Relaxed structures: Ag(111) on PbF2(110) (fluorite structure)

The metal film is strained to fit the substrate, and the learned potential PET-MAD placed it. DFT then relaxed the substrate's upper half and the film's two nearest planes, with the rest of the film rigid.

The substrate's slab alone (40 F and 20 Pb atoms), relaxed in r2SCAN+rVV10:
60
Lattice="-8.3307 5.8907 0 -4.1654 -11.7814 0 0 0 27.0707" pbc="T T F"
F -10.414 -7.26 5.549
F -6.249 -7.26 5.549
Pb -12.489 -5.891 5.5
Pb -8.324 -5.891 5.5
Pb -4.159 -5.891 5.5
F -10.414 -1.369 5.549
F -6.249 -1.369 5.549
F -2.083 -1.369 5.549
Pb -8.324 -0.001 5.5
Pb -4.159 -0.001 5.5
F -10.414 -4.524 5.55
F -6.249 -4.524 5.55
F -2.083 -4.524 5.55
F -6.249 1.367 5.55
F -2.083 1.367 5.55
F -4.165 -10.309 7.384
Pb -6.248 -8.836 7.384
F -8.331 -7.363 7.384
F -4.165 -7.363 7.384
F -8.331 -4.418 7.384
F -4.165 -4.418 7.384
Pb -10.413 -2.945 7.384
Pb -6.248 -2.945 7.384
Pb -2.083 -2.945 7.384
F -8.331 -1.473 7.384
F -4.165 -1.473 7.384
F -8.331 1.473 7.384
F -4.165 1.473 7.384
Pb -6.248 2.945 7.384
F -8.331 4.418 7.384
F -6.244 -10.262 9.7
F -6.247 -7.408 9.703
Pb -8.33 -5.895 9.707
Pb -4.165 -5.898 9.718
F -10.421 -4.377 9.706
F -6.239 -4.375 9.702
F -2.088 -4.371 9.704
F -10.409 -1.528 9.705
F -6.256 -1.522 9.703
F -2.075 -1.522 9.708
Pb -8.33 -0.004 9.717
Pb -4.164 -0.006 9.708
F -6.248 1.51 9.701
F -6.252 4.364 9.701
Pb -8.33 5.885 9.726
F -4.178 -10.261 11.534
F -8.336 -7.44 11.5
F -4.162 -7.446 11.51
F -4.162 -4.374 11.533
F -8.328 -4.347 11.5
F -4.167 -1.562 11.495
F -8.335 -1.536 11.525
F -8.333 1.539 11.512
F -4.16 1.531 11.507
F -8.319 4.353 11.53
Pb -6.253 -8.846 11.552
Pb -10.412 -2.95 11.555
Pb -6.25 -2.952 11.55
Pb -2.088 -2.955 11.555
Pb -6.247 2.941 11.551

The substrate's slab alone (40 F and 20 Pb atoms), relaxed in r2SCAN+rVV10:
60
Lattice="-8.3307 5.8907 0 -4.1654 -11.7814 0 0 0 27.0707" pbc="T T F"
F -10.414 -7.26 5.549
F -6.249 -7.26 5.549
Pb -12.489 -5.891 5.5
Pb -8.324 -5.891 5.5
Pb -4.159 -5.891 5.5
F -10.414 -1.369 5.549
F -6.249 -1.369 5.549
F -2.083 -1.369 5.549
Pb -8.324 -0.001 5.5
Pb -4.159 -0.001 5.5
F -10.414 -4.524 5.55
F -6.249 -4.524 5.55
F -2.083 -4.524 5.55
F -6.249 1.367 5.55
F -2.083 1.367 5.55
F -4.165 -10.309 7.384
Pb -6.248 -8.836 7.384
F -8.331 -7.363 7.384
F -4.165 -7.363 7.384
F -8.331 -4.418 7.384
F -4.165 -4.418 7.384
Pb -10.413 -2.945 7.384
Pb -6.248 -2.945 7.384
Pb -2.083 -2.945 7.384
F -8.331 -1.473 7.384
F -4.165 -1.473 7.384
F -8.331 1.473 7.384
F -4.165 1.473 7.384
Pb -6.248 2.945 7.384
F -8.331 4.418 7.384
Pb -4.164 -11.78 9.682
F -6.247 -10.253 9.676
F -6.247 -7.417 9.675
Pb -8.33 -5.89 9.682
Pb -4.165 -5.89 9.682
F -10.412 -4.363 9.676
F -6.247 -4.363 9.676
F -2.081 -4.363 9.676
F -10.412 -1.526 9.675
F -6.247 -1.526 9.675
F -2.081 -1.526 9.675
Pb -8.33 0.001 9.682
Pb -4.165 0.001 9.682
F -6.247 1.528 9.676
F -6.247 4.365 9.675
F -4.163 -10.231 11.473
Pb -6.246 -8.836 11.528
F -8.329 -7.439 11.472
F -4.163 -7.439 11.472
F -8.329 -4.341 11.473
F -4.163 -4.341 11.473
Pb -10.411 -2.945 11.528
Pb -6.246 -2.945 11.528
Pb -2.08 -2.945 11.528
F -8.329 -1.549 11.472
F -4.163 -1.549 11.472
F -8.329 1.55 11.473
F -4.163 1.55 11.473
Pb -6.246 2.946 11.528
F -8.329 4.342 11.472

The strained film alone (68 Ag atoms), relaxed in r2SCAN+rVV10:
68
Lattice="-8.3307 5.8907 0 -4.1654 -11.7814 0 0 0 27.0707" pbc="T T F"
Ag -4.107 -10.493 13.674
Ag -6.802 -9.454 13.674
Ag -4.352 -7.721 13.674
Ag -7.047 -6.682 13.674
Ag -9.742 -5.642 13.674
Ag -4.597 -4.949 13.674
Ag -7.292 -3.909 13.674
Ag -2.147 -3.216 13.674
Ag -9.987 -2.87 13.674
Ag -4.842 -2.177 13.674
Ag -7.537 -1.137 13.674
Ag -2.392 -0.444 13.674
Ag -10.232 -0.098 13.674
Ag -5.087 0.595 13.674
Ag -7.782 1.635 13.674
Ag -5.332 3.367 13.674
Ag -8.027 4.407 13.674
Ag -5.186 -9.17 16.013
Ag -7.881 -8.13 16.013
Ag -2.736 -7.437 16.013
Ag -10.576 -7.091 16.013
Ag -5.431 -6.398 16.013
Ag -8.126 -5.358 16.013
Ag -2.981 -4.665 16.013
Ag -10.821 -4.319 16.013
Ag -5.676 -3.626 16.013
Ag -8.371 -2.586 16.013
Ag -3.226 -1.893 16.013
Ag -5.921 -0.854 16.013
Ag -0.776 -0.161 16.013
Ag -8.616 0.186 16.013
Ag -3.471 0.879 16.013
Ag -6.166 1.919 16.013
Ag -8.861 2.958 16.013
Ag -3.566 -8.918 18.338
Ag -6.261 -7.878 18.338
Ag -8.956 -6.839 18.338
Ag -3.811 -6.146 18.338
Ag -11.651 -5.799 18.338
Ag -6.506 -5.106 18.338
Ag -9.201 -4.067 18.338
Ag -4.056 -3.374 18.338
Ag -6.751 -2.334 18.338
Ag -1.606 -1.641 18.338
Ag -9.446 -1.294 18.338
Ag -4.301 -0.601 18.338
Ag -6.996 0.438 18.338
Ag -1.851 1.131 18.338
Ag -9.691 1.478 18.338
Ag -4.546 2.171 18.338
Ag -7.241 3.21 18.338
Ag -4.301 -10.419 20.691
Ag -6.996 -9.38 20.691
Ag -4.546 -7.647 20.691
Ag -7.241 -6.608 20.691
Ag -2.096 -5.915 20.691
Ag -9.936 -5.568 20.691
Ag -4.791 -4.875 20.691
Ag -7.486 -3.836 20.691
Ag -2.341 -3.143 20.691
Ag -10.181 -2.796 20.691
Ag -5.036 -2.103 20.691
Ag -7.731 -1.063 20.691
Ag -2.586 -0.37 20.691
Ag -5.281 0.669 20.691
Ag -7.976 1.709 20.691
Ag -5.526 3.441 20.691
Ag -8.221 4.481 20.691
